Relaxed structures from a DFT study of Sn on Ti's site in TiSi2 (Fddd)

They can include metastable forms and reference structures, such as a clean host or a free molecule. Learned potentials proposed many of the starting structures, and made any amorphous part.

A periodic cell (Si64SnTi31), relaxed in PBEsol:
96
Lattice="0 8.1787 -8.4994 0 -8.1787 -8.4994 -9.5211 8.1787 0" pbc="T T T"
Si -1.191 -0.666 -14.876
Ti -1.191 2.047 -14.876
Si -3.586 3.386 -14.878
Si -5.933 4.82 -14.879
Ti -8.334 6.156 -14.879
Si -8.317 8.885 -14.878
Si -2.393 1.344 -12.775
Si -4.765 2.76 -12.766
Ti -7.146 4.09 -12.754
Ti -2.392 4.083 -12.763
Si -9.511 5.435 -12.753
Si -4.767 5.421 -12.752
Si -7.137 6.851 -12.752
Ti -9.512 8.189 -12.763
Si -7.139 9.513 -12.765
Si -9.511 10.928 -12.775
Si -2.378 -1.325 -12.742
Ti -4.757 -0.004 -12.744
Si -1.209 0.723 -10.666
Ti -3.576 2.035 -10.66
Si -1.175 3.369 -10.666
Ti -8.328 10.236 -10.66
Si -1.209 -4.809 -10.586
Ti -1.187 -2.043 -10.626
Si -3.562 -0.705 -10.619
Si -5.952 0.689 -10.626
Ti -8.327 2.035 -10.591
Si -5.952 3.365 -10.626
Si -8.331 4.793 -10.615
Si -3.572 4.793 -10.637
Ti -5.952 6.136 -10.626
Ti -1.195 6.135 -10.626
Si -8.332 7.478 -10.637
Si -3.572 7.478 -10.615
Si -5.952 8.906 -10.626
Si -8.342 12.976 -10.618
Si -2.441 2.872 -8.636
Si -9.463 9.398 -8.636
Si -2.393 -5.429 -8.477
Ti -4.757 -4.082 -8.509
Si -2.378 -2.76 -8.511
Si -4.759 -1.338 -8.506
Ti -7.147 -0.005 -8.509
Ti -2.358 0.008 -8.495
Si -9.511 1.343 -8.477
Si -4.773 1.36 -8.531
Si -7.139 2.759 -8.486
Ti -9.511 4.083 -8.489
Ti -4.756 4.089 -8.498
Ti -0.025 4.085 -8.494
Si -7.136 5.421 -8.5
Si -2.392 5.433 -8.499
Si -9.512 6.838 -8.5
Si -4.767 6.851 -8.5
Si -0.005 6.853 -8.511
Ti -7.147 8.182 -8.498
Ti -2.392 8.189 -8.489
Si -4.765 9.512 -8.487
Si -7.131 10.911 -8.53
Si -7.144 13.609 -8.506
Si -1.191 -3.42 -6.376
Ti -3.569 -2.063 -6.38
Si -1.192 -0.915 -6.377
Si -5.97 -0.726 -6.379
Si -3.718 0.596 -6.423
Ti -5.926 2.047 -6.376
Sn -1.19 2.046 -6.373
Si -8.317 3.387 -6.374
Si -5.97 4.819 -6.373
Si -1.191 5.007 -6.376
Ti -8.334 6.117 -6.373
Ti -3.569 6.156 -6.373
Si -5.933 7.452 -6.373
Si -3.586 8.885 -6.374
Ti -5.976 10.226 -6.377
Si -8.185 11.676 -6.424
Si -3.717 3.497 -6.329
Si -8.185 8.776 -6.329
Si -2.392 -1.342 -4.253
Ti -4.757 0.004 -4.254
Ti -0.025 0.009 -4.258
Ti -2.357 4.085 -4.258
Si -0.004 -2.759 -4.242
Si -4.772 2.734 -4.222
Ti -7.147 4.098 -4.244
Si -4.759 5.431 -4.247
Si -7.144 6.841 -4.247
Si -7.13 9.539 -4.222
Si -2.443 1.217 -4.116
Si -9.459 11.054 -4.115
Si -1.174 0.724 -2.087
Ti -3.576 2.057 -2.093
Si -5.952 3.403 -2.126
Si -3.562 4.797 -2.135
Ti -5.952 6.136 -2.127
Si -8.342 7.473 -2.134
